Relaxed structures from a DFT study of an O vacancy holding one H in amorphous Ga-Zn oxide (Ga:Zn = 1:5)

They can include metastable forms and reference structures, such as a clean host or a free molecule. Learned potentials proposed many of the starting structures, and made any amorphous part.

A periodic cell (Ga12HO77Zn60, charge -1), relaxed in HSE06:
150
Lattice="12.244 0 0 0 12.244 0 0 0 12.244" pbc="T T T"
Zn 8.879 11.793 0.034
O 2.816 9.85 0.087
Ga 1.001 3.566 0.194
O 5.007 12.195 0.212
Ga 3.844 8.327 0.324
O 10.277 9.942 0.306
O 7.603 10.395 0.301
Zn 7.672 2.431 0.398
O 0.927 5.353 0.522
Zn 5.697 10.36 0.469
O 0.056 0.39 0.749
Ga 8.762 9.038 0.761
O 9.506 2.386 1.006
Zn 2.781 5.825 1.019
Zn 5.846 4.395 1.157
Zn 11.525 6.219 1.208
O 9.709 5.584 1.473
Zn 11.23 11.235 1.524
O 5.161 8.853 1.687
O 0.341 9.834 1.716
O 3.127 1.414 1.789
O 0.566 2.839 1.799
O 4.065 4.678 1.778
Ga 1.237 1.115 1.943
O 2.673 7.663 1.854
Zn 2.253 9.811 1.949
Zn 5.175 0.8 1.992
O 6.325 2.484 1.961
O 9.451 11.946 2.083
O 6.493 5.968 2.463
Ga 9.502 1.492 2.574
O 8.251 8.981 2.589
Zn 6.56 7.886 2.71
Zn 3.437 3.082 2.829
Zn 8.416 5.611 2.865
Zn 7.889 11.01 2.9
O 5.956 11.479 2.887
O 12.147 6.781 2.994
Zn 12.034 8.736 3.107
Zn 4.898 9.852 3.357
Zn 4.9 5.389 3.472
Zn 1.916 7.061 3.511
O 1.044 0.314 3.556
Zn 0.08 3.525 3.575
O 3.087 10.353 3.618
O 10.828 2.07 3.699
O 8.145 1.59 3.835
Ga 6.727 2.851 3.904
O 1.974 3.781 3.943
O 4.993 3.52 4.107
O 7.918 4.262 4.314
Zn 10.8 6.377 4.346
O 8.868 6.755 4.442
Zn 9.021 8.697 4.45
Zn 2.684 12.17 4.442
O 3.455 6.211 4.55
O 5.943 8.586 4.541
O 10.849 9.208 4.506
O 4.345 0.88 4.622
Zn 11.866 0.782 4.736
Zn 9.59 3.297 4.782
O 11.101 4.513 4.751
O 1.186 8.407 4.761
Zn 5.944 11.993 4.841
O 7.817 11.238 4.895
Ga 2.612 4.732 5.34
Zn 2.517 9.605 5.394
Zn 8.859 0.554 5.454
Zn 7.667 5.716 5.683
Zn 4.738 7.47 5.692
O 6.468 2.261 5.914
Ga 11.983 8.621 5.867
Zn 6.958 9.689 5.941
Ga 4.62 2.088 5.98
O 10.628 12.164 5.968
O 2.15 11.378 6.232
O 0.397 1.715 6.292
O 11.295 6.949 6.315
O 9.292 2.354 6.449
O 3.562 3.518 6.457
O 8.754 9.092 6.508
O 5.59 10.934 6.519
O 1.211 4.794 6.585
Zn 11.519 4.902 6.617
O 5.897 6.125 6.572
O 3.661 8.722 6.645
Zn 10.025 10.622 6.921
Zn 1.65 2.86 7.09
H 3.192 6.065 7.142
Zn 0.478 11.924 7.082
O 11.924 9.903 7.173
Ga 7.659 2.452 7.338
Zn 9.695 7.487 7.303
Zn 3.751 11.166 7.324
Zn 11.007 1.921 7.424
O 4.418 0.944 7.529
Zn 4.497 5.032 7.482
O 8.498 6.017 7.463
Zn 6.141 12.175 7.91
O 7.825 0.774 8.018
Zn 1.643 6.054 8.018
O 10.881 3.885 8.138
Zn 6.828 6.772 8.264
O 1.449 7.879 8.516
Ga 3.279 8.346 8.45
O 11.959 0.58 8.672
O 7.437 3.626 8.69
Zn 9.078 4.656 8.766
O 9.584 10.983 8.848
O 2.091 2.585 8.887
Zn 12.149 8.934 8.913
O 6.964 8.63 9.034
Zn 8.655 9.389 9.007
O 3.457 10.184 9.033
O 10.283 8.176 9.071
Zn 3.673 1.487 9.214
O 4.344 4.67 9.349
Zn 5.337 9.718 9.649
Zn 8.683 0.38 9.663
O 1.102 5.271 9.74
O 6.071 11.49 9.708
Zn 11.621 4.329 9.905
Zn 4.397 6.657 9.894
Zn 11.234 11.443 9.899
Zn 0.901 1.459 9.962
Zn 2.678 4.049 10.041
O 6.341 6.141 10.047
Zn 6.099 4.046 10.136
O 0.373 10.172 10.392
O 5.014 2.079 10.544
O 9.896 5.236 10.474
O 2.489 0.453 10.581
Zn 10.202 7.184 10.716
Zn 2.34 10.759 10.661
O 10.135 0.334 11.007
Ga 5.926 0.542 10.97
Zn 6.881 7.746 10.953
O 12.122 2.837 11.112
Zn 1.25 6.628 11.123
O 7.645 0.959 11.386
O 5.308 8.814 11.387
O 3.221 6.827 11.564
O 2.663 3.272 11.802
O 11.83 7.418 11.781
O 8.557 7.569 11.889
Zn 3.447 1.478 11.994
O 7.1 4.19 11.966
Zn 8.749 5.256 12.094
Zn 12.103 9.312 12.076
Zn 10.968 1.652 12.177

A periodic cell (Ga12HO77Zn60, charge +1), relaxed in r2SCAN:
150
Lattice="12.244 0 0 0 12.244 0 0 0 12.244" pbc="T T T"
O 2.999 9.925 0.041
Zn 9.065 4.544 0.05
Ga 1.053 3.584 0.152
O 10.082 9.962 0.178
O 5 0.209 0.258
Ga 3.888 8.31 0.291
Zn 7.517 2.232 0.468
O 0.963 5.339 0.621
O 0.011 0.352 0.693
Ga 8.582 9.005 0.678
Zn 5.683 10.692 0.848
O 9.452 2.448 0.895
Zn 2.799 5.845 1.137
Zn 5.878 4.429 1.236
Zn 11.538 6.161 1.289
Zn 11.163 11.203 1.444
O 9.838 5.316 1.599
O 5.241 8.89 1.553
O 0.26 9.791 1.606
O 0.522 2.827 1.728
O 3.051 1.434 1.818
Zn 2.188 9.787 1.831
Ga 1.157 1.098 1.914
O 4.109 4.728 1.905
O 2.7 7.736 1.858
O 9.384 11.958 1.928
O 6.316 2.465 2.009
Zn 5.044 0.888 2.21
Ga 9.506 1.51 2.481
O 6.512 5.919 2.542
O 8.169 9.066 2.518
Zn 6.554 7.842 2.667
Zn 3.386 3.137 2.788
Zn 8.431 5.55 2.838
O 5.967 11.428 2.77
O 12.147 6.785 3.031
Zn 7.942 11.073 2.987
Zn 11.976 8.754 3.068
Zn 4.865 9.773 3.329
O 0.978 0.243 3.499
Zn 0.034 3.531 3.494
Zn 1.9 7.086 3.513
O 3.079 10.369 3.482
O 10.821 2.051 3.638
O 8.166 1.419 3.758
Zn 5.038 5.303 3.779
Ga 6.806 2.742 3.911
O 1.917 3.657 3.96
O 4.986 3.329 4.131
O 8 4.149 4.289
Zn 10.765 6.343 4.332
Zn 2.658 12.181 4.312
O 8.841 6.742 4.399
Zn 8.936 8.697 4.438
O 4.381 0.76 4.517
O 5.896 8.565 4.477
O 10.77 9.218 4.468
O 3.357 6.195 4.552
Zn 11.882 0.801 4.724
O 1.119 8.488 4.674
Zn 9.669 3.254 4.829
O 11.156 4.492 4.783
Zn 5.947 11.876 4.886
O 7.784 11.146 4.951
Zn 2.507 9.648 5.232
Ga 2.545 4.708 5.276
Zn 8.939 0.432 5.389
Zn 7.682 5.653 5.623
Zn 4.809 7.441 5.695
Ga 4.644 2.136 5.779
O 6.519 2.095 5.829
Ga 11.923 8.614 5.809
O 5.725 5.683 5.884
O 10.722 12.03 5.941
Zn 6.854 9.489 6.107
O 2.081 11.38 6.105
O 0.38 1.804 6.242
O 11.256 6.942 6.303
O 9.324 2.179 6.425
O 3.574 3.538 6.423
O 3.402 8.471 6.519
O 8.746 9.033 6.515
O 5.472 10.826 6.521
Zn 11.624 4.958 6.626
O 1.335 4.929 6.67
Zn 9.995 10.533 6.906
Zn 1.698 2.846 7.049
Zn 0.396 11.841 7.017
H 6.023 7.998 7.196
O 11.978 9.781 7.231
Zn 3.647 11.454 7.239
Ga 7.667 2.269 7.28
Zn 4.716 4.949 7.314
Zn 9.658 7.442 7.324
O 4.443 1.011 7.432
Zn 11.053 1.962 7.431
O 8.355 6.029 7.453
Zn 6.073 11.99 7.945
O 7.744 0.618 8.059
O 10.861 3.909 8.076
Ga 2.743 8.87 8.124
Zn 1.715 5.974 8.222
Zn 6.821 6.999 8.251
O 12.02 0.594 8.626
O 7.471 3.518 8.567
Zn 9.047 4.636 8.678
O 3.616 5.442 8.777
O 1.522 7.782 8.836
O 3.081 10.438 8.846
O 9.704 10.921 8.84
O 2.153 2.648 8.859
Zn 12.093 8.832 8.994
Zn 3.715 1.521 9.154
O 10.373 7.914 9.156
Zn 8.968 9.301 9.297
O 7.366 8.443 9.522
Zn 8.779 0.378 9.595
O 6.203 5.815 9.806
O 5.755 11.431 9.768
Zn 0.954 1.482 9.914
Zn 11.551 4.247 9.891
O 0.966 5.224 9.869
Zn 11.336 11.479 9.888
Zn 2.658 4.122 10.005
Zn 6.388 3.813 10.17
Zn 4.399 6.537 10.204
O 5.159 2.213 10.322
Zn 6.169 9.716 10.43
O 0.366 10.128 10.421
O 9.799 5.001 10.518
O 2.551 0.516 10.57
Zn 2.335 10.813 10.681
Zn 10.08 6.938 10.849
O 10.144 0.335 10.947
Ga 5.878 0.603 10.914
O 12.169 2.794 11.094
Zn 6.979 7.118 11.056
O 5.211 8.159 11.129
Zn 1.143 6.61 11.214
O 7.629 0.88 11.344
O 3.074 6.782 11.607
O 2.755 3.324 11.756
O 11.706 7.341 11.868
O 7.125 4.087 12.03
Zn 11.916 9.248 12.017
Zn 3.397 1.477 12.059
Zn 10.968 1.639 12.127
O 8.537 7.377 12.078
O 7.365 10.249 12.138
Zn 8.827 11.674 12.15

A periodic cell (Ga12HO77Zn60, charge +1), relaxed in HSE06:
150
Lattice="12.244 0 0 0 12.244 0 0 0 12.244" pbc="T T T"
Zn 9.055 4.559 0.039
O 2.979 9.913 0.03
Ga 1.053 3.579 0.154
O 10.083 9.964 0.19
O 5.002 0.208 0.262
Ga 3.883 8.316 0.281
Zn 7.528 2.238 0.471
O 0.965 5.331 0.623
O 0.008 0.36 0.712
Ga 8.583 9.01 0.672
O 9.454 2.439 0.907
Zn 5.704 10.694 0.854
Zn 2.807 5.845 1.128
Zn 5.883 4.415 1.257
Zn 11.537 6.16 1.288
Zn 11.165 11.205 1.449
O 5.235 8.89 1.541
O 9.824 5.331 1.586
O 0.255 9.788 1.614
O 0.531 2.831 1.732
O 3.048 1.432 1.82
Zn 2.185 9.778 1.823
Ga 1.156 1.106 1.924
O 4.105 4.719 1.904
O 2.707 7.729 1.858
O 9.38 11.958 1.94
O 6.324 2.462 2.019
Zn 5.049 0.886 2.205
Ga 9.505 1.505 2.487
O 6.508 5.918 2.545
O 8.167 9.058 2.507
Zn 6.544 7.844 2.665
Zn 3.378 3.137 2.792
Zn 8.429 5.55 2.845
O 5.968 11.425 2.772
O 12.144 6.781 3.03
Zn 7.943 11.057 2.992
Zn 11.977 8.744 3.071
Zn 4.861 9.771 3.313
O 0.984 0.257 3.505
Zn 0.033 3.527 3.498
Zn 1.902 7.09 3.514
O 3.077 10.363 3.478
O 10.819 2.047 3.638
O 8.173 1.434 3.767
Zn 5.028 5.297 3.776
Ga 6.808 2.747 3.917
O 1.914 3.649 3.972
O 4.992 3.327 4.132
O 7.998 4.15 4.294
Zn 10.77 6.337 4.34
Zn 2.662 12.171 4.313
O 8.845 6.739 4.397
Zn 8.941 8.689 4.439
O 4.386 0.761 4.52
O 5.895 8.571 4.47
O 10.77 9.211 4.466
O 3.348 6.182 4.553
Zn 11.885 0.808 4.727
O 1.112 8.482 4.677
Zn 9.664 3.246 4.827
O 11.151 4.486 4.786
O 7.794 11.149 4.948
Zn 5.959 11.881 4.889
Zn 2.493 9.648 5.222
Ga 2.546 4.7 5.276
Zn 8.946 0.437 5.387
Zn 7.674 5.658 5.62
Zn 4.816 7.451 5.692
Ga 4.649 2.129 5.778
O 6.519 2.105 5.838
Ga 11.917 8.613 5.805
O 5.719 5.692 5.898
O 10.725 12.027 5.938
Zn 6.851 9.494 6.112
O 2.082 11.373 6.106
O 0.39 1.791 6.255
O 11.262 6.941 6.3
O 9.324 2.181 6.431
O 3.577 3.529 6.413
O 3.406 8.484 6.509
O 8.747 9.032 6.513
O 5.485 10.842 6.525
Zn 11.636 4.954 6.62
O 1.345 4.923 6.672
Zn 9.998 10.532 6.911
Zn 0.393 11.847 7.017
Zn 1.706 2.847 7.052
H 6.013 8.006 7.196
O 11.972 9.775 7.223
Zn 3.654 11.45 7.228
Ga 7.671 2.272 7.282
Zn 4.708 4.931 7.312
Zn 9.663 7.44 7.313
O 4.436 1.013 7.432
Zn 11.059 1.96 7.431
O 8.364 6.028 7.448
Zn 6.068 12.015 7.951
O 7.741 0.632 8.066
O 10.871 3.908 8.075
Ga 2.737 8.878 8.103
Zn 1.729 5.972 8.229
Zn 6.84 6.998 8.253
O 12.021 0.592 8.635
O 7.479 3.519 8.566
Zn 9.057 4.633 8.671
O 3.621 5.439 8.78
O 1.523 7.788 8.803
O 3.084 10.431 8.836
O 9.685 10.925 8.841
O 2.159 2.643 8.859
Zn 12.095 8.829 8.986
Zn 3.718 1.517 9.162
O 10.37 7.914 9.151
Zn 8.977 9.29 9.297
O 7.354 8.463 9.508
Zn 8.763 0.371 9.608
O 6.204 5.822 9.808
O 5.745 11.45 9.771
Zn 0.96 1.485 9.914
Zn 11.552 4.243 9.891
O 0.965 5.226 9.867
Zn 11.317 11.479 9.881
Zn 2.646 4.117 10.005
Zn 6.399 3.815 10.172
Zn 4.403 6.538 10.204
O 5.164 2.213 10.322
Zn 6.157 9.728 10.409
O 0.349 10.124 10.416
O 9.805 5.006 10.513
O 2.549 0.512 10.573
Zn 2.325 10.807 10.667
Zn 10.089 6.939 10.849
Ga 5.875 0.608 10.923
O 10.136 0.333 10.956
Zn 6.967 7.151 11.043
O 12.171 2.795 11.099
O 5.199 8.174 11.119
Zn 1.145 6.593 11.226
O 7.621 0.876 11.354
O 3.081 6.783 11.608
O 2.746 3.318 11.755
O 11.713 7.342 11.867
O 7.125 4.082 12.034
Zn 11.914 9.249 12.022
Zn 3.389 1.469 12.063
Zn 10.968 1.636 12.128
O 8.535 7.397 12.056
O 7.37 10.25 12.132
Zn 8.83 11.678 12.166

A periodic cell (Ga12HO77Zn60, charge +1), relaxed in r2SCAN:
150
Lattice="12.244 0 0 0 12.244 0 0 0 12.244" pbc="T T T"
O 7.47 10.319 0.11
O 4.965 0.134 0.189
Ga 0.979 3.515 0.217
O 2.879 9.918 0.173
O 10.172 9.89 0.25
Zn 7.678 2.395 0.486
Ga 3.752 8.313 0.508
O 0.917 5.296 0.621
O 0.022 0.316 0.747
Ga 8.637 8.993 0.69
Zn 5.674 10.591 0.726
O 9.523 2.4 1.029
Zn 2.752 5.788 1.095
Zn 5.826 4.388 1.175
Zn 11.512 6.179 1.289
O 9.709 5.544 1.534
Zn 11.146 11.171 1.48
O 5.197 8.864 1.633
O 0.279 9.784 1.678
O 0.524 2.781 1.818
O 4.049 4.638 1.82
O 3.052 1.345 1.853
O 2.677 7.619 1.944
Ga 1.148 1.048 1.991
O 6.31 2.489 1.991
Zn 2.155 9.957 1.985
O 9.392 11.919 2.027
Zn 5.11 0.863 2.086
O 6.455 5.935 2.5
O 8.205 8.986 2.548
Ga 9.503 1.46 2.578
Zn 6.565 7.85 2.7
Zn 3.386 3.045 2.813
O 5.93 11.414 2.754
Zn 8.388 5.58 2.881
Zn 7.898 11 2.926
O 12.143 6.765 3.051
Zn 11.996 8.728 3.118
Zn 4.864 9.783 3.373
Zn 4.886 5.337 3.526
O 0.985 0.201 3.588
Zn 0.039 3.491 3.572
Zn 1.878 7.052 3.589
O 3.077 10.337 3.63
O 10.818 2.031 3.726
O 8.127 1.522 3.824
Ga 6.741 2.812 3.917
O 1.937 3.698 3.953
O 4.961 3.443 4.141
O 7.924 4.23 4.33
Zn 10.774 6.353 4.373
O 8.842 6.747 4.443
Zn 8.998 8.688 4.434
O 4.356 0.806 4.538
O 5.932 8.556 4.529
O 10.815 9.222 4.517
Zn 2.651 12.148 4.459
O 3.439 6.167 4.624
Zn 11.838 0.731 4.779
Zn 9.626 3.303 4.796
O 11.149 4.499 4.805
O 1.161 8.436 4.773
Zn 5.909 11.912 4.818
O 7.755 11.214 4.888
Ga 2.574 4.668 5.318
Zn 2.516 9.587 5.428
Zn 8.837 0.53 5.452
Zn 7.689 5.685 5.682
Zn 4.749 7.44 5.656
Ga 4.611 2.078 5.864
O 6.469 2.209 5.887
Ga 11.955 8.623 5.884
Zn 6.946 9.654 5.965
O 10.586 12.148 6.016
O 0.389 1.711 6.302
O 11.264 6.941 6.324
O 2.138 11.357 6.255
O 9.298 2.351 6.438
O 3.57 3.495 6.45
O 5.858 6.047 6.546
O 8.723 9.075 6.522
O 5.563 10.885 6.547
O 3.643 8.621 6.64
O 1.323 4.877 6.676
Zn 11.599 4.94 6.665
Zn 9.984 10.604 6.967
Zn 1.637 2.848 7.109
Zn 0.46 11.88 7.111
O 11.896 9.885 7.217
Ga 7.664 2.44 7.302
Zn 9.674 7.485 7.311
Zn 10.991 1.898 7.429
Zn 4.714 4.794 7.408
Zn 3.73 11.223 7.355
O 4.39 0.954 7.461
O 8.443 6.039 7.476
Zn 6.136 12.239 7.835
O 7.847 0.768 8.002
O 10.88 3.881 8.131
Zn 1.679 5.944 8.255
Zn 6.756 6.691 8.261
Ga 3.247 8.383 8.444
O 1.454 7.824 8.502
O 7.354 3.7 8.567
O 11.915 0.525 8.681
Zn 9.08 4.637 8.698
O 3.516 5.072 8.825
O 2.046 2.518 8.9
Zn 12.138 8.86 8.927
O 9.534 10.91 8.891
O 10.274 8.107 9.109
O 6.933 8.517 9.11
Zn 8.644 9.295 9.083
O 3.525 10.178 9.056
Zn 3.663 1.475 9.179
Zn 5.497 9.848 9.55
Zn 8.674 0.347 9.654
O 6.05 11.626 9.676
Zn 4.16 6.578 9.838
O 0.953 5.214 9.914
Zn 11.211 11.373 9.916
Zn 0.861 1.379 9.967
Zn 11.523 4.244 9.963
O 6.04 5.923 9.965
Zn 2.562 3.96 10.09
Zn 6.258 3.902 10.205
O 5.109 2.256 10.315
O 0.381 10.112 10.407
O 9.8 5.154 10.477
O 2.51 0.41 10.553
H 4.536 8.335 10.616
Zn 10.156 7.09 10.736
Zn 2.337 10.713 10.69
Ga 5.905 0.693 10.934
Zn 6.798 7.481 10.913
O 10.104 0.277 11.011
O 12.111 2.758 11.135
Zn 1.176 6.586 11.247
O 5.187 8.669 11.28
O 7.636 1.003 11.393
O 3.153 6.851 11.621
O 2.668 3.192 11.83
O 11.737 7.35 11.857
O 8.44 7.46 11.876
O 7.11 4.168 12.013
Zn 3.299 1.338 12.083
Zn 12.003 9.255 12.053
Zn 10.931 1.589 12.184
Zn 8.793 5.159 12.166
Zn 8.792 11.724 12.226

A periodic cell (Ga12HO77Zn60, charge +1), relaxed in HSE06:
150
Lattice="12.244 0 0 0 12.244 0 0 0 12.244" pbc="T T T"
Zn 8.796 11.728 -0.001
O 7.473 10.325 0.127
O 4.967 0.131 0.189
Ga 0.977 3.516 0.211
O 2.871 9.91 0.174
O 10.169 9.892 0.267
Zn 7.676 2.389 0.483
Ga 3.738 8.31 0.518
O 0.917 5.292 0.613
Ga 8.635 8.997 0.692
Zn 5.67 10.581 0.72
O 0.021 0.327 0.763
O 9.518 2.386 1.03
Zn 2.759 5.778 1.078
Zn 5.84 4.379 1.193
Zn 11.511 6.179 1.285
O 9.704 5.54 1.529
Zn 11.147 11.178 1.487
O 5.186 8.861 1.632
O 0.275 9.787 1.686
O 3.05 1.349 1.849
O 0.53 2.792 1.815
O 4.051 4.63 1.815
O 2.687 7.597 1.947
Ga 1.148 1.064 1.995
O 6.316 2.483 2
Zn 2.148 9.98 1.977
O 9.389 11.923 2.037
Zn 5.114 0.858 2.078
O 6.454 5.936 2.504
O 8.201 8.979 2.545
Ga 9.5 1.46 2.58
Zn 6.553 7.853 2.704
Zn 3.385 3.047 2.818
O 5.924 11.412 2.762
Zn 8.387 5.581 2.884
Zn 7.891 10.991 2.923
O 12.141 6.761 3.048
Zn 12.002 8.718 3.119
Zn 4.856 9.784 3.365
Zn 4.876 5.329 3.519
O 0.991 0.22 3.586
Zn 0.038 3.498 3.569
Zn 1.88 7.053 3.59
O 3.07 10.336 3.627
O 10.814 2.034 3.719
O 8.133 1.533 3.829
Ga 6.744 2.816 3.924
O 1.937 3.7 3.958
O 4.97 3.442 4.139
O 7.924 4.229 4.336
Zn 10.78 6.348 4.378
O 8.846 6.742 4.44
Zn 9.001 8.679 4.431
O 4.355 0.812 4.547
O 5.925 8.561 4.529
O 10.816 9.206 4.514
Zn 2.651 12.145 4.461
O 3.439 6.159 4.63
Zn 11.842 0.752 4.776
Zn 9.623 3.296 4.8
O 11.144 4.495 4.806
O 1.156 8.429 4.774
Zn 5.918 11.926 4.817
O 7.762 11.218 4.883
Ga 2.578 4.662 5.317
Zn 8.853 0.528 5.446
Zn 2.499 9.593 5.425
Zn 7.687 5.692 5.683
Zn 4.742 7.448 5.661
Ga 4.616 2.072 5.872
O 6.469 2.211 5.894
Ga 11.95 8.615 5.878
Zn 6.944 9.668 5.957
O 10.6 12.132 6.003
O 0.392 1.713 6.308
O 11.266 6.939 6.324
O 2.134 11.359 6.255
O 9.3 2.34 6.442
O 3.579 3.494 6.441
O 5.853 6.058 6.549
O 8.72 9.071 6.514
O 5.57 10.901 6.544
O 3.639 8.639 6.634
O 1.335 4.873 6.676
Zn 11.612 4.937 6.658
Zn 9.987 10.595 6.964
Zn 1.646 2.849 7.109
Zn 0.444 11.876 7.104
O 11.893 9.871 7.209
Ga 7.669 2.433 7.302
Zn 9.674 7.483 7.306
Zn 3.732 11.219 7.343
Zn 10.999 1.902 7.432
Zn 4.707 4.799 7.402
O 4.387 0.955 7.465
O 8.442 6.04 7.475
Zn 6.131 0.002 7.844
O 7.84 0.773 8.012
O 10.884 3.882 8.127
Zn 1.697 5.946 8.258
Zn 6.757 6.696 8.262
Ga 3.251 8.387 8.437
O 1.463 7.824 8.494
O 7.37 3.688 8.567
O 11.919 0.526 8.685
Zn 9.086 4.639 8.693
O 3.522 5.074 8.828
O 2.055 2.514 8.896
Zn 12.146 8.857 8.921
O 9.526 10.911 8.884
O 10.273 8.102 9.106
O 6.938 8.522 9.108
Zn 8.656 9.288 9.09
O 3.522 10.181 9.05
Zn 3.668 1.473 9.187
Zn 5.492 9.843 9.541
Zn 8.664 0.337 9.662
O 6.041 11.622 9.68
Zn 4.176 6.575 9.847
O 0.949 5.216 9.908
Zn 11.2 11.377 9.907
Zn 0.869 1.383 9.963
Zn 11.522 4.243 9.96
O 6.053 5.92 9.965
Zn 2.548 3.962 10.08
Zn 6.277 3.894 10.205
O 5.114 2.246 10.323
O 0.369 10.11 10.407
O 9.804 5.158 10.474
O 2.51 0.409 10.559
H 4.508 8.372 10.636
Zn 10.151 7.094 10.74
Zn 2.328 10.712 10.685
Ga 5.904 0.684 10.937
Zn 6.787 7.494 10.907
O 10.098 0.272 11.016
O 12.111 2.759 11.135
Zn 1.175 6.578 11.247
O 5.178 8.68 11.282
O 7.629 0.992 11.397
O 3.155 6.856 11.624
O 2.659 3.195 11.822
O 11.739 7.354 11.854
O 8.435 7.48 11.868
O 7.114 4.16 12.018
Zn 3.301 1.346 12.081
Zn 11.992 9.257 12.059
Zn 10.931 1.587 12.18
Zn 8.801 5.143 12.16

A periodic cell (Ga12HO77Zn60, charge +1), relaxed in r2SCAN:
150
Lattice="12.244 0 0 0 12.244 0 0 0 12.244" pbc="T T T"
Zn 8.862 11.713 0.013
Ga 0.978 3.574 0.133
O 7.566 10.295 0.133
O 2.83 9.978 0.215
O 5.029 12.176 0.246
O 10.229 9.926 0.306
Zn 7.681 2.419 0.413
O 0.843 5.362 0.495
Ga 3.76 8.397 0.516
Zn 5.688 10.349 0.461
Ga 8.717 8.982 0.739
O 0.062 0.366 0.783
O 9.534 2.425 0.964
Zn 2.693 5.714 1.011
Zn 5.848 4.405 1.151
Zn 11.468 6.198 1.309
O 9.68 5.532 1.486
Zn 11.204 11.211 1.534
O 3.135 1.453 1.73
O 0.326 9.819 1.725
O 0.605 2.867 1.769
O 4.067 4.67 1.759
O 5.17 8.937 1.751
Ga 1.249 1.137 1.947
O 6.322 2.497 1.944
O 2.787 7.475 1.869
Zn 5.181 0.794 1.999
Zn 2.182 10.178 1.996
O 9.436 11.938 2.042
Ga 9.553 1.494 2.513
O 6.509 5.986 2.468
O 8.245 8.996 2.589
Zn 6.55 7.903 2.717
Zn 3.49 3.062 2.843
Zn 8.44 5.633 2.901
Zn 7.93 11.014 2.938
O 6.029 11.546 2.962
O 12.186 6.744 3.072
Zn 12.039 8.698 3.111
Zn 4.955 9.944 3.418
Zn 0.126 3.537 3.533
Zn 4.903 5.426 3.453
Zn 1.961 7.084 3.541
O 1.065 0.346 3.584
O 3.117 10.416 3.634
O 10.871 2.042 3.669
O 8.199 1.613 3.77
Ga 6.739 2.844 3.852
O 2.026 3.722 3.982
O 5.019 3.555 4.112
O 7.911 4.262 4.341
Zn 9.049 8.683 4.44
O 8.991 6.74 4.477
O 10.871 9.236 4.527
Zn 2.684 12.2 4.486
O 4.319 0.89 4.558
O 3.499 6.223 4.622
Zn 10.934 6.349 4.557
O 5.974 8.617 4.566
Zn 9.588 3.281 4.702
O 11.143 4.462 4.743
O 1.227 8.468 4.74
Zn 11.974 0.913 4.824
O 7.928 11.24 4.938
Zn 6.044 12.102 4.896
Zn 8.988 0.549 5.337
Ga 2.7 4.706 5.344
Zn 2.587 9.626 5.381
Zn 7.736 5.746 5.669
Zn 4.803 7.464 5.685
O 6.462 2.025 5.781
Ga 4.595 2.041 5.942
Ga 12.036 8.681 5.87
Zn 6.999 9.704 5.95
O 10.77 12.229 6.083
O 0.257 2.2 6.251
O 2.16 11.39 6.276
O 9.267 2.274 6.367
O 3.714 3.57 6.506
Zn 11.718 4.113 6.534
O 11.505 6.998 6.477
O 8.779 9.074 6.534
O 5.615 10.956 6.519
O 1.353 4.881 6.625
O 5.96 6.142 6.572
O 3.646 8.659 6.636
Zn 9.985 10.635 6.9
Zn 1.805 2.861 7.117
Ga 7.627 2.406 7.203
O 11.889 9.896 7.231
Zn 0.488 11.706 7.168
Zn 9.813 7.505 7.334
O 8.565 6.074 7.441
Zn 3.777 11.172 7.383
O 4.4 0.944 7.527
Zn 10.916 1.7 7.475
Zn 5.245 4.548 7.479
Zn 0.837 6.261 7.832
Zn 6.162 12.157 7.936
O 7.744 0.904 8.196
O 10.719 3.693 8.161
Zn 6.97 6.907 8.211
O 7.063 3.792 8.27
Ga 3.173 8.311 8.403
O 12.041 0.51 8.65
O 1.367 7.912 8.559
Zn 8.953 4.628 8.665
O 9.578 11.029 8.832
O 2.113 2.566 8.905
Zn 12.079 8.977 9.004
O 10.24 8.208 9.138
O 6.929 8.668 9.109
Zn 8.618 9.45 9.056
O 3.425 10.095 9.059
Zn 3.719 1.511 9.239
O 4.304 4.609 9.196
Zn 4.54 6.53 9.309
O 0.847 5.294 9.615
Zn 8.732 0.44 9.712
O 5.925 11.508 9.723
Zn 5.29 9.716 9.757
Zn 2.532 4.201 9.866
Zn 11.449 4.219 9.896
O 6.338 6.093 9.912
Zn 11.244 11.425 9.924
Zn 0.927 1.429 9.965
Zn 5.987 4.002 10.211
O 9.74 5.168 10.41
O 0.392 10.181 10.462
O 2.536 0.483 10.616
O 5.041 2.127 10.592
Zn 10.053 7.125 10.715
H 3.207 7.282 10.66
Zn 2.352 10.792 10.737
O 10.16 0.31 11.025
Ga 5.926 0.545 11.01
Zn 6.752 7.657 10.998
O 12.116 2.784 11.081
Zn 0.91 6.556 11.072
O 7.658 0.937 11.415
O 5.152 8.684 11.426
O 2.809 7.093 11.532
O 2.653 3.455 11.687
O 7.061 4.167 11.929
O 11.619 7.402 11.858
O 8.439 7.473 11.916
Zn 3.442 1.647 11.978
Zn 8.712 5.226 12.118
Zn 12.043 9.278 12.097
Zn 10.985 1.621 12.19
